Relaxed structures from a DFT study of the aqueous equilibrium [La(HO2)(H2O)7]²⁺ ⇌ [La(HO2)(OH)(H2O)6]⁺ + H⁺; ligand, in any protonation state: peroxide

They can include metastable forms and fragments. Learned potentials proposed many of the starting structures.

A dissolved species (14 H, 1 La and 9 O atoms, charge +1, singlet), relaxed in B3LYP-D4 in a continuum of water:
24
pbc="F F F"
La -0.144 0.067 0.052
O 1.233 2.126 0.098
O -0.064 2.318 0.822
O -1.224 -0.204 2.472
O 1.957 -0.78 -1.385
O 0.156 1.685 -2.219
O 2.153 0.268 1.653
O -2.65 0.818 -0.409
O 0.164 -2.455 0.921
O -1.217 -1.51 -1.837
H -1.068 0.542 3.073
H -0.981 -0.994 2.98
H 2.095 -0.239 -2.179
H 2.791 -0.717 -0.894
H -0.589 2.279 -2.389
H 0.68 2.11 -1.473
H 2.037 1.147 1.177
H 1.977 0.447 2.588
H -3.358 0.192 -0.19
H -2.893 1.643 0.042
H 0.507 -3.074 0.257
H 0.751 -2.561 1.686
H -0.576 -2.049 -2.327
H -1.737 -1.058 -2.52

A dissolved species (12 H, 1 La and 8 O atoms, charge +1, singlet), relaxed in B3LYP-D4 in a continuum of water:
21
pbc="F F F"
La -0.011 -0.002 -0.149
O -2.345 0.394 -0.528
O -1.943 -0.763 -1.388
O 0.717 -2.442 -0.824
O 2.02 1.566 -0.808
O -1.893 -0.906 1.694
O -0.204 0.448 -2.874
O 1.438 -0.733 1.966
O -0.473 2.046 1.477
H 1.311 -2.927 -0.23
H 0.002 -3.064 -1.034
H 2.409 1.427 -1.686
H 2.775 1.61 -0.199
H -2.113 -1.848 1.634
H -2.402 -0.458 0.956
H -0.458 1.343 -3.145
H -1.053 -0.011 -2.585
H 1.007 -0.641 2.831
H 2.299 -0.297 2.067
H 0.215 2.73 1.51
H -1.3 2.527 1.313

A dissolved species (10 H, 1 La and 7 O atoms, charge +1, singlet), relaxed in B3LYP-D4 in a continuum of water:
18
pbc="F F F"
La -0.427 0.139 -0.324
O -2.632 0.092 -1.115
O -2.224 1.526 -0.904
O 0.679 2.524 0.06
O -0.875 -2.485 -0.238
O -0.851 0.155 2.304
O 0.947 0.042 -2.585
O 2.022 -0.705 0.571
H 0.102 3.291 0.206
H 1.389 2.612 0.716
H -0.34 -3.023 0.367
H -1.785 -2.8 -0.122
H -1.109 -0.693 2.7
H -1.518 0.79 2.611
H 0.434 0.145 -3.403
H 1.695 0.653 -2.676
H 2.177 -0.671 1.528
H 2.316 -1.59 0.303

A dissolved species (8 H, 1 La and 6 O atoms, charge +1, singlet), relaxed in B3LYP-D4 in a continuum of water:
15
pbc="F F F"
La 0.367 0.168 -0.062
O 2.158 0.141 -1.547
O 2.692 0.131 -0.139
O -0.975 0.169 -2.359
O -0.353 2.674 0.203
O -0.554 -2.299 0.134
O 0.865 -0.19 2.532
H -0.511 -0.145 -3.151
H -1.846 -0.258 -2.389
H -1.152 2.991 -0.247
H -0.387 3.062 1.092
H -0.823 -2.731 -0.693
H -1.277 -2.471 0.759
H 1.647 -0.711 2.774
H 0.15 -0.531 3.092

A dissolved species (14 H, 1 La and 9 O atoms, charge +1, singlet), relaxed in B3LYP-D4 in a continuum of water:
24
pbc="F F F"
La -0.227 -0.143 -0.074
O 1.291 1.599 1.501
O 1.016 1.213 2.897
O -1.417 0.993 2.017
O 0.815 -2.464 -0.86
O 0.919 -1.222 2.045
O -2.268 -1.3 0.021
O -0.724 -0.408 -2.681
O 2.048 0.443 -1.356
O -0.953 2.259 -0.926
H 2.239 1.411 1.399
H -1.971 0.371 2.512
H -0.577 1.118 2.568
H 0.932 -3.122 -0.155
H 0.327 -2.926 -1.559
H 0.996 -0.355 2.577
H 0.347 -1.806 2.565
H -2.5 -2.03 -0.57
H -0.18 0.127 -3.281
H -1.64 -0.247 -2.958
H 2.229 -0.008 -2.196
H 2.216 1.382 -1.532
H -1.551 2.281 -1.689
H -1.365 2.834 -0.262

A dissolved species (14 H, 1 La and 9 O atoms, charge +1, singlet), relaxed in B3LYP-D4 in a continuum of water:
24
pbc="F F F"
La 0.08 -0.085 0.171
O 1.095 -1.861 1.86
O 1.959 -0.689 1.613
O -2.052 1.577 0.127
O 0.834 2.413 0.826
O 2.279 0.474 -1.27
O 0.373 -2.476 -1.331
O -0.506 0.513 -2.391
O -0.96 0.305 2.61
O -1.764 -1.678 -0.108
H 1.541 -2.578 1.376
H -2.811 1.218 -0.361
H -1.895 2.451 -0.263
H 0.129 3.058 0.992
H 1.417 2.838 0.177
H 3.079 0.038 -0.937
H 2.264 0.282 -2.221
H 0.87 -3.147 -0.839
H -0.542 -2.458 -0.911
H -1.433 0.352 -2.625
H 0.007 0.023 -3.053
H -0.316 0.516 3.304
H -1.561 1.066 2.581
H -2.086 -2.15 0.674

A dissolved species with 12 outer waters (38 H, 1 La and 21 O atoms, charge +1, singlet), relaxed in B3LYP-D4 in a continuum of water:
60
pbc="F F F"
La 0.509 -0.666 0.112
O 3.04 0.235 -0.04
O 2.22 0.881 0.985
O 1.521 -1.865 2.353
O 0.95 -0.557 -2.535
O -2.046 -0.62 -0.8
O -1.023 -2.554 1.35
O -0.127 1.837 -0.901
O -0.699 0.621 2.146
O 1.489 -2.858 -0.537
H 2.981 0.862 -0.805
H 1.36 -1.289 3.134
H 0.808 -2.526 2.398
H 0.157 -0.617 -3.128
H 1.546 -1.301 -2.801
H -2.237 0.129 -1.408
H -2.227 -1.43 -1.339
H -1.154 -3.256 0.676
H -1.9 -2.178 1.558
H 0.715 2.122 -1.311
H -0.281 2.431 -0.126
H -0.681 1.594 1.964
H -1.64 0.334 2.126
H 2.021 -3.262 0.163
O -0.681 -4.208 -0.835
H -0.514 -5.16 -0.893
H 0.232 -3.745 -0.75
O 2.329 1.742 -2.195
H 1.879 0.935 -2.552
H 2.826 2.135 -2.928
O -2.169 1.481 -2.599
H -1.418 1.805 -2.037
H -2.835 2.184 -2.611
O -0.374 3.22 1.427
H 0.577 3.486 1.441
H -0.913 4.013 1.653
O -2.301 -2.799 -2.431
H -3.157 -3.242 -2.525
H -1.718 -3.423 -1.917
O -1.904 5.424 2.071
H -2.649 5.56 1.465
H -2.315 5.353 2.948
O 2.627 -2.677 -2.846
H 2.234 -2.855 -1.923
H 2.298 -3.391 -3.412
O -3.096 -0.65 1.68
H -4.038 -0.474 1.815
H -2.926 -0.578 0.707
O -1.301 -0.743 -4.069
H -1.708 -1.498 -3.591
H -1.728 0.053 -3.687
O 2.337 3.514 1.17
H 2.369 2.523 1.02
H 2.498 3.908 0.3
O 3.386 0.799 3.415
H 3.024 0.811 2.489
H 2.605 0.546 3.942
O 0.797 -0.036 4.318
H 0.275 -0.346 5.072
H 0.146 0.266 3.635

A dissolved species with 12 outer waters (38 H, 1 La and 21 O atoms, charge +1, singlet), relaxed in B3LYP-D4 in a continuum of water:
60
pbc="F F F"
La 0.213 -0.723 0.156
O 2.632 0.239 0.74
O 1.53 0.925 1.419
O 0.437 -1.685 2.668
O 1.561 -1.303 -2.301
O -1.708 -0.54 -1.688
O -1.677 -2.619 0.677
O 0.423 1.575 -1.328
O -1.699 0.613 1.501
O 1.525 -2.823 -0.215
H 2.93 0.906 0.069
H 0.897 -1.034 3.251
H -0.467 -1.747 3.034
H 0.863 -1.506 -2.954
H 1.68 -2.094 -1.696
H -1.356 -0.653 -2.604
H -2.426 -1.213 -1.603
H -1.173 -3.473 0.744
H -2.031 -2.42 1.572
H 0.337 1.532 -2.306
H 1.342 1.896 -1.195
H -1.247 1.426 1.839
H -2.347 0.94 0.829
H 2.382 -2.857 0.234
O -0.228 2.825 2.242
H 0.591 2.415 1.892
H -0.142 2.772 3.22
O -3.631 -2.43 -1.166
H -2.987 -2.666 -0.451
H -3.639 -3.191 -1.766
O 0.658 1.482 -4.125
H 1.62 1.274 -4.064
H 0.578 2.259 -4.698
O -0.55 -0.936 -4.128
H -0.181 -0.044 -4.337
H -1.034 -1.229 -4.914
O 0.047 2.378 4.985
H 0.444 3.065 5.544
H -0.774 2.13 5.439
O -0.027 -4.744 0.571
H 0.277 -5.058 1.436
H 0.657 -4.045 0.279
O -3.173 1.584 -0.615
H -2.68 0.933 -1.161
H -2.592 2.38 -0.594
O -1.22 3.578 -0.356
H -1.022 3.524 0.599
H -0.596 2.923 -0.749
O 1.796 0.339 3.967
H 1.768 0.635 3.008
H 1.205 0.97 4.424
O 3.145 0.554 -3.42
H 3.87 0.22 -3.969
H 2.697 -0.239 -3.023
O -2.335 -1.477 3.092
H -2.276 -0.599 2.64
H -3.102 -1.447 3.682
O 3.149 2.059 -1.174
H 3.72 2.839 -1.12
H 3.343 1.609 -2.033

A dissolved species with 12 outer waters (36 H, 1 La and 20 O atoms, charge +1, singlet), relaxed in B3LYP-D4 in a continuum of water:
57
pbc="F F F"
La -0.26 0.574 -0.779
O 0.713 2.803 -0.261
O -0.213 2.595 0.859
O 2.1 -0.128 0.431
O -0.72 -1.973 -1.505
O 1.666 0.206 -2.562
O -1.123 -0.797 1.372
O -1.17 1.256 -2.916
O -2.868 1.031 -0.361
H -3.035 1.43 0.529
H -2.122 1.406 -2.996
H 2.646 0.689 0.521
H -1.495 -0.342 2.162
H -1.644 -2.121 -1.205
H 1.273 0.079 -3.455
H -0.359 -1.32 1.715
H -0.694 -2.195 -2.474
H 2.172 -0.606 -2.351
H -3.255 0.135 -0.32
H 0.379 2.378 1.636
H 2.579 -0.715 -0.197
O -3.195 2.202 2.091
H -4.111 2.27 2.399
H -2.75 1.61 2.738
O -1.948 0.36 3.755
H -2.561 -0.21 4.244
H -1.049 0.152 4.107
O 0.035 0.018 -4.761
H -0.539 0.571 -4.096
H 0.061 0.501 -5.6
O 1.364 2.015 2.961
H 2.236 1.847 2.569
H 1.137 1.183 3.439
O -3.122 -1.831 -0.14
H -3.704 -2.515 0.222
H -2.474 -1.609 0.573
O 3.25 2.347 0.339
H 3.589 2.931 1.033
H 2.306 2.638 0.167
O 1.083 -3.532 -0.191
H 0.944 -4.473 -0.376
H 0.354 -3.05 -0.66
O -0.618 -2.517 -4.152
H 0.126 -3.099 -4.368
H -0.364 -1.625 -4.505
O -0.38 4.753 -1.718
H -0.119 5.586 -1.299
H 0.034 4.041 -1.152
O 0.641 -0.311 4.29
H 0.847 -1.072 3.705
H 1.047 -0.508 5.148
O 2.974 -1.973 -1.419
H 3.87 -2.335 -1.479
H 2.407 -2.682 -1.028
O 1.22 -2.018 2.16
H 1.177 -2.754 1.511
H 1.664 -1.296 1.651

A dissolved species with 12 outer waters (36 H, 1 La and 20 O atoms, charge +1, singlet), relaxed in B3LYP-D4 in a continuum of water:
57
pbc="F F F"
La -0.281 1.083 0.632
O 0.832 3.25 0.51
O 0.763 3.106 1.972
O 2.28 0.211 0.636
O -0.513 -1.441 -0.181
O 0.512 1.192 -1.903
O -0.317 -0.048 2.945
O -2.456 1.477 -0.486
O -2.396 2.345 1.963
H -2.227 3.29 2.091
H -2.345 1.974 -1.313
H 2.721 0.482 -0.201
H -1.181 -0.515 3.07
H -1.384 -1.826 0.086
H 0.327 0.323 -2.331
H 0.387 -0.706 3.166
H -0.494 -1.467 -1.168
H 1.489 1.318 -1.949
H -2.709 2.25 1.021
H 1.674 2.793 2.222
H 2.289 -0.776 0.663
O -0.393 -1.202 -2.895
H 0.015 -1.825 -3.514
H -1.276 -0.955 -3.271
O 3.226 1.465 -1.633
H 3.411 2.313 -1.146
H 3.954 1.329 -2.257
O 3.377 3.651 -0.07
H 3.806 3.318 0.736
H 2.398 3.554 0.142
O -2.823 -0.26 -3.618
H -3.358 -0.598 -4.351
H -3.365 -0.381 -2.795
O 3.219 2.016 2.446
H 3.363 1.67 3.339
H 2.979 1.236 1.889
O 1.609 -1.926 3.472
H 1.774 -2.208 2.538
H 2.445 -1.539 3.772
O -2.769 -1.231 3.102
H -2.914 -1.648 2.218
H -2.863 -1.953 3.741
O -1.66 2.334 -3.343
H -0.822 2.077 -2.906
H -2.097 1.477 -3.531
O -3.012 -2.231 0.554
H -3.339 -3.127 0.383
H -3.488 -1.629 -0.084
O 1.816 -2.454 0.816
H 0.933 -2.26 0.417
H 2.227 -3.179 0.291
O -3.979 -0.429 -1.168
H -3.393 0.377 -0.858
H -4.901 -0.149 -1.078
O 3.069 -4.474 -0.586
H 2.521 -5.264 -0.718
H 3.338 -4.214 -1.481
